Relaxed surfaces of K2MnV2O7 (P-421m)

Miller indices refer to the conventional cell with roughly a = 8.6 Å, c = 5.5 Å. A slab's termination, or an adsorbate's site, needn't be the most stable one. Unless it was free, the lattice is the bulk crystal's, which may come from another functional.

A (001) slab (8 K, 4 Mn, 28 O and 8 V atoms), relaxed in r2SCAN+rVV10:
48
Lattice="8.5429 0 0 0 8.5429 0 0 0 26.3289" pbc="T T F"
K 5.557 1.285 8.1
K 2.986 7.258 8.1
O 3.1 1.171 9.095
O 5.442 7.372 9.095
O 7.732 1.537 9.488
O 5.808 3.461 9.488
O 0 4.271 9.543
O 2.734 5.082 9.488
O 0.81 7.006 9.488
V 7.355 3.083 10.128
V 1.188 5.46 10.128
Mn 0 0 10.442
Mn 4.271 4.271 10.441
V 3.071 1.2 10.754
V 5.472 7.342 10.754
O 4.271 0 11.349
O 1.565 0.751 11.411
O 3.521 2.707 11.411
O 5.022 5.836 11.411
O 6.978 7.792 11.411
O 7.331 3.059 11.78
O 1.212 5.484 11.78
K 1.373 2.899 13.105
K 7.17 5.644 13.105
K 5.644 1.373 13.224
K 2.899 7.17 13.224
O 3.059 1.212 14.549
O 5.483 7.331 14.549
O 7.792 1.565 14.918
O 5.836 3.52 14.918
O 2.706 5.022 14.918
O 0.751 6.978 14.918
O 0 4.271 14.98
V 7.343 3.071 15.575
V 1.2 5.472 15.575
Mn 0 0 15.888
Mn 4.271 4.271 15.887
V 3.083 1.188 16.201
V 5.46 7.355 16.201
O 4.271 0 16.786
O 1.537 0.811 16.841
O 3.461 2.735 16.841
O 5.082 5.808 16.841
O 7.006 7.732 16.841
O 7.372 3.1 17.233
O 1.171 5.443 17.233
K 1.285 2.987 18.229
K 7.258 5.556 18.229

A (101) slab (24 K, 12 Mn, 84 O and 24 V atoms), relaxed in r2SCAN+rVV10 with the first 68 atoms held:
144
Lattice="8.5429 0 0 0 20.2552 0 0 0 30.6528" pbc="T T F"
V 5.477 4.668 12.283
V 5.477 14.796 12.283
O 1.244 2.562 12.368
O 3.027 7.62 12.36
O 1.244 12.69 12.368
O 3.027 17.748 12.36
O 5.022 3.038 12.521
O 5.022 13.166 12.521
K 1.365 9.785 12.665
K 1.365 19.912 12.665
K 5.637 8.426 13.4
K 5.637 18.553 13.4
O 0.751 5.045 13.544
O 0.751 15.173 13.544
O 7.299 0.463 13.705
O 5.516 5.521 13.696
O 7.299 10.59 13.705
O 5.516 15.649 13.696
V 1.205 3.415 13.781
V 1.205 13.543 13.781
O 3.521 0.399 14.201
Mn 4.271 2.24 14.179
O 3.521 10.527 14.201
Mn 4.271 12.368 14.179
O 2.707 3.395 14.595
O 2.707 13.522 14.595
O 0 2.703 14.907
K 2.906 6.123 14.866
O 0 12.831 14.907
K 2.906 16.25 14.866
V 7.338 1.382 15.076
V 7.338 11.51 15.076
O 1.564 8.877 15.252
O 1.564 19.004 15.252
O 5.835 2.128 15.401
O 5.835 12.256 15.401
V 3.066 9.623 15.577
V 3.066 19.75 15.577
O 4.271 8.301 15.746
O 4.271 18.429 15.746
K 7.178 4.882 15.787
K 7.178 15.009 15.787
O 6.979 7.61 16.058
O 6.979 17.738 16.058
O 7.792 0.477 16.452
Mn 0 8.765 16.473
O 7.792 10.605 16.452
Mn 0 18.892 16.473
O 3.027 0.414 16.948
V 5.477 7.589 16.872
O 3.027 10.542 16.948
V 5.477 17.717 16.872
O 1.244 5.484 16.957
O 1.244 15.611 16.957
O 5.022 5.96 17.109
O 5.022 16.087 17.109
K 1.365 2.579 17.253
K 1.365 12.706 17.253
K 5.637 1.22 17.988
K 5.637 11.347 17.988
O 0.751 7.966 18.132
O 0.751 18.094 18.132
O 7.299 3.384 18.293
O 5.516 8.443 18.284
O 7.299 13.512 18.293
O 5.516 18.57 18.284
V 1.205 6.337 18.369
V 1.205 16.464 18.369
O 1.453 9.836 7.792
O 1.453 19.964 7.792
K 1.174 7.268 8.11
K 1.174 17.396 8.11
O 0.736 2.093 8.981
O 0.736 12.221 8.981
V 1.293 0.557 9.185
O 7.392 7.576 9.247
V 1.293 10.685 9.185
O 7.392 17.704 9.247
O 3.404 7.66 9.627
O 3.404 17.787 9.627
O 2.818 0.658 10.076
Mn 4.144 9.428 10.051
O 2.818 10.785 10.076
Mn 4.144 19.556 10.051
O 0.126 9.832 10.311
O 0.126 19.96 10.311
K 2.72 3.29 10.358
K 2.72 13.418 10.358
V 7.417 8.583 10.523
V 7.417 18.711 10.523
O 1.56 5.918 10.664
O 1.56 16.045 10.664
O 5.909 9.414 10.779
O 5.909 19.542 10.779
V 3.055 6.683 10.988
V 3.055 16.811 10.988
O 4.269 5.387 11.149
O 4.269 15.515 11.149
K 7.311 1.953 11.194
K 7.311 12.081 11.194
O 7.008 4.638 11.545
O 7.008 14.765 11.545
Mn 8.52 5.866 11.893
Mn 8.52 15.994 11.893
O 7.827 7.727 11.951
O 7.827 17.855 11.952
O 3.556 3.277 18.701
O 3.555 13.405 18.701
Mn 4.249 5.138 18.76
Mn 4.249 15.266 18.76
O 2.737 6.367 19.108
O 2.737 16.495 19.108
O 8.541 5.618 19.504
K 3.04 9.051 19.459
O 8.541 15.745 19.504
K 3.04 19.179 19.458
V 7.326 4.321 19.665
V 7.326 14.449 19.665
O 1.638 1.59 19.874
O 1.638 11.718 19.874
O 5.831 5.087 19.989
O 5.831 15.214 19.989
V 3.146 2.421 20.13
V 3.146 12.549 20.13
O 4.397 1.172 20.342
K 6.992 7.714 20.294
O 4.397 11.3 20.342
K 6.992 17.842 20.294
O 7.09 0.219 20.577
Mn 8.415 1.576 20.602
O 7.09 10.347 20.577
Mn 8.416 11.704 20.602
O 7.675 3.345 21.026
O 7.675 13.473 21.026
O 3.121 3.428 21.406
O 3.121 13.556 21.406
V 5.564 0.32 21.467
V 5.564 10.447 21.468
O 5.007 8.911 21.671
O 5.007 19.039 21.671
K 5.446 3.736 22.542
K 5.446 13.864 22.542
O 5.724 1.168 22.861
O 5.724 11.296 22.861

A (201) slab (16 K, 8 Mn, 56 O and 16 V atoms), relaxed in r2SCAN+rVV10 with the first 52 atoms held:
96
Lattice="8.5429 0 0 0 13.8323 0 0 0 31.0957" pbc="T T F"
O 5.022 6.121 12.039
O 1.244 5.621 12.053
O 0.751 8.354 12.338
O 5.516 8.853 12.324
O 1.564 12.535 12.678
V 3.066 13.346 12.738
V 1.205 6.895 13.103
O 7.792 0.731 13.237
K 2.906 9.809 13.228
K 1.365 2.979 13.296
O 4.271 12.156 13.336
O 3.027 0.836 13.726
Mn 4.271 5.918 13.868
O 2.707 7.145 13.877
O 6.979 11.607 13.859
Mn 0 12.834 13.868
O 7.299 4.084 14.01
K 5.637 1.941 14.44
O 0 6.596 14.401
O 3.521 4.189 14.499
K 7.178 8.944 14.508
V 5.477 11.858 14.634
V 7.338 5.406 14.998
O 5.835 6.218 15.058
O 1.244 9.899 15.412
O 5.022 10.399 15.398
O 0.751 12.632 15.698
O 5.516 13.131 15.683
O 1.564 2.981 16.038
V 3.066 3.792 16.097
V 1.205 11.173 16.462
K 2.906 0.255 16.588
O 7.792 5.009 16.597
O 4.271 2.602 16.695
K 1.365 7.257 16.656
O 3.027 5.114 17.086
O 6.979 2.053 17.219
Mn 0 3.28 17.228
Mn 4.271 10.196 17.228
O 2.707 11.423 17.236
O 7.299 8.362 17.37
K 5.637 6.219 17.8
O 0 10.874 17.76
O 3.521 8.467 17.858
K 7.178 13.222 17.868
V 5.477 2.304 17.993
V 7.338 9.684 18.358
O 5.835 10.496 18.417
O 1.244 0.345 18.772
O 5.022 0.845 18.758
O 5.516 3.577 19.043
O 0.751 3.077 19.057
O 3.561 9.969 8.079
O 2.64 1.453 9.084
O 1.211 3.879 9.091
O 1.689 8.271 9.286
V 3.158 9.23 9.453
K 1.639 12.62 9.752
K 2.93 5.693 9.932
V 1.75 2.603 9.961
O 4.417 7.969 9.954
Mn 0.235 8.046 10.43
Mn 4.245 1.632 10.509
O 7.072 7.242 10.61
O 3.027 10.401 10.642
O 7.529 13.309 10.8
O 0.356 1.939 10.946
O 2.959 3.15 11.062
K 5.552 11.456 11.071
O 6.066 1.821 11.246
K 7.305 4.514 11.183
O 3.63 13.696 11.17
V 5.514 7.581 11.274
V 7.536 0.943 11.543
V 3.264 8.255 19.552
V 1.243 1.618 19.822
O 1.794 7.378 19.85
K 3.032 4.685 19.911
O 7.901 9.334 19.926
O 7.23 6.048 20.034
K 1.281 11.575 20.024
O 4.626 7.258 20.149
O 3.258 9.721 20.296
O 2.8 1.956 20.487
O 7.3 12.627 20.455
Mn 8.515 7.566 20.587
Mn 4.506 1.152 20.666
O 0.144 1.23 21.141
V 6.021 6.595 21.135
K 7.201 3.505 21.164
K 5.908 10.411 21.341
V 7.43 13.8 21.643
O 5.959 0.923 21.81
O 5.482 5.32 22.006
O 6.909 7.746 22.011
O 7.835 13.062 23.018
